Relaxed structures: Fm-3m Co(100) on Fm-3m BaTe(100)

4 cells of Co(100) on 1 of BaTe(100), with [01-1] along [011]; the film is strained by +0.2% and +0.2% in the plane and −0.2% along its normal. The learned potential PET-MAD placed the film on the substrate, for up to three pairs of terminations. DFT then relaxed up to 6 Å on each side of the interface, with the rest of the substrate held and the rest of the film rigid, and the same atoms of each slab alone.

The interface (Ba6Co28Te6), relaxed in r2SCAN+rVV10:
40
Lattice="4.9642 0 0 0 4.9642 0 0 0 44.8" pbc="T T F"
Te 0.005 0.005 7.222
Ba 2.488 2.485 7.301
Ba 0.006 0.006 10.703
Te 2.486 2.489 10.723
Te 0 0 14.225
Ba 2.482 2.482 14.225
Ba 0 0 17.735
Te 2.482 2.482 17.735
Te 4.953 4.957 21.13
Ba 2.471 2.474 21.206
Ba 4.945 4.93 24.525
Te 2.463 2.447 24.872
Co 1.251 1.227 27.216
Co 3.679 1.227 27.216
Co 1.251 3.655 27.215
Co 3.679 3.654 27.215
Co 4.947 2.441 28.906
Co 2.465 4.922 28.906
Co 4.947 4.922 28.851
Co 2.465 2.441 28.969
Co 1.216 1.191 30.651
Co 3.714 1.191 30.651
Co 1.216 3.689 30.651
Co 3.714 3.689 30.651
Co 2.465 2.44 32.389
Co 4.947 2.44 32.389
Co 2.465 4.922 32.389
Co 4.947 4.922 32.389
Co 1.224 1.199 34.136
Co 3.706 1.199 34.136
Co 1.224 3.681 34.136
Co 3.706 3.681 34.136
Co 2.465 2.44 35.883
Co 4.947 2.44 35.883
Co 2.465 4.922 35.883
Co 4.947 4.922 35.883
Co 1.224 1.199 37.629
Co 3.706 1.199 37.629
Co 1.224 3.681 37.629
Co 3.706 3.681 37.629

The strained slab of Fm-3m Co(100) alone (Co28), relaxed in r2SCAN+rVV10:
28
Lattice="4.9642 0 0 0 4.9642 0 0 0 24" pbc="T T F"
Co 1.225 1.199 6.81
Co 3.708 1.199 6.81
Co 1.225 3.681 6.81
Co 3.708 3.681 6.81
Co 2.466 2.44 8.506
Co 4.949 2.44 8.506
Co 2.466 4.922 8.506
Co 4.949 4.922 8.506
Co 1.225 1.199 10.258
Co 3.708 1.199 10.258
Co 1.225 3.681 10.258
Co 3.708 3.681 10.258
Co 2.466 2.44 12
Co 4.949 2.44 12
Co 2.466 4.922 12
Co 4.949 4.922 12
Co 1.225 1.199 13.747
Co 3.708 1.199 13.747
Co 1.225 3.681 13.747
Co 3.708 3.681 13.747
Co 2.466 2.44 15.493
Co 4.949 2.44 15.493
Co 2.466 4.922 15.493
Co 4.949 4.922 15.493
Co 1.225 1.199 17.24
Co 3.708 1.199 17.24
Co 1.225 3.681 17.24
Co 3.708 3.681 17.24
